VZnCd2In3 (C2/m)

VZnCd2In3 was built from VZn3Ga3 (R-3m; itself a constructed crystal) by replacing 66.7% of the Zn by Cd in an ordered pattern, then replacing Ga by In.

PBEsol: plane-wave DFT, gave the structure
HSE06: hybrid DFT, at the PBEsol geometry
SevenNet-l3i5: machine-learned potential, relaxed for itself
r2SCAN: meta-GGA DFT, relaxed for itself

Computing times, on virtual CPUs of a shared AMD EPYC server
Method | k-points | One run
PBEsol | 8×8×8 | 98 s on 1 CPU
r2SCAN | 8×8×8 | 76 s on 1 CPU
HSE06 | 7×7×7 | 85 s on 8 CPUs
HSE12 | 7×7×7 | 94 s on 8 CPUs
SevenNet-l3i5 | n/a | under 1 s on 1 CPU
PBEsol+DMFT (w2dynamics) | 8×8×6 | not given
One run is the wall time to compute the 7-atom cell from scratch, at fixed geometry with those k-points, plus any analysis of its bands, orbitals and charges, which differs between methods. DMFT's k-points and times are for primitive cells, which can have fewer atoms, and one run covers its bands and all the iterations of its loop.

HSE06 tends to make a metal's bands too wide and its moments too large, so a GGA is often nearer to measurement. The density of states is a broadened average over interpolated bands, and can be 20% or more from the value at the Fermi level itself.

The crystal is monoclinic (C2/m). Its primitive cell in POSCAR format:
VZnCd2In3
1.0
2.9049 1.7305 4.8668
-2.8998 1.6742 4.8811
-0.0462 -3.381 4.8668
V Cd Zn In
1 2 1 3
Direct
0 0 0
0 0 0.5
0.5 0 0
0 0.5 0
0.5 0.5 0
0 0.5 0.5
0.5 0 0.5

Property | Method and value
Formation energy (eV/atom) | PBEsol gives 0.123, SevenNet-l3i5 gives 0.134, r2SCAN gives 0.106
Volume per atom (Å³) | PBEsol gives 20.53, SevenNet-l3i5 gives 22.45, r2SCAN gives 21.03
Bulk modulus (GPa) | SevenNet-l3i5 gives 44
Density of states at E_F (states/eV per atom) | PBEsol gives 0.37, HSE06 gives 0.29, r2SCAN gives 0.35
Highest phonon at Γ (cm⁻¹) | PBEsol gives 217, SevenNet-l3i5 gives 171

It has no band gap in PBEsol. It has none in HSE06 or HSE12 either. Dynamical mean-field theory (PBEsol+DMFT in w2dynamics; U = 4.9 eV and J = 0.64 eV on V d) describes the paramagnet at 600 K. Such results depend on U and J. The paramagnet is a Fermi liquid. It has a mass enhancement of 1.5 and unscreened d moments of up to 0.8 μB.

At 0 K, PBEsol finds a vibration that is very soft or unstable. In PBEsol it is unstable against its elements.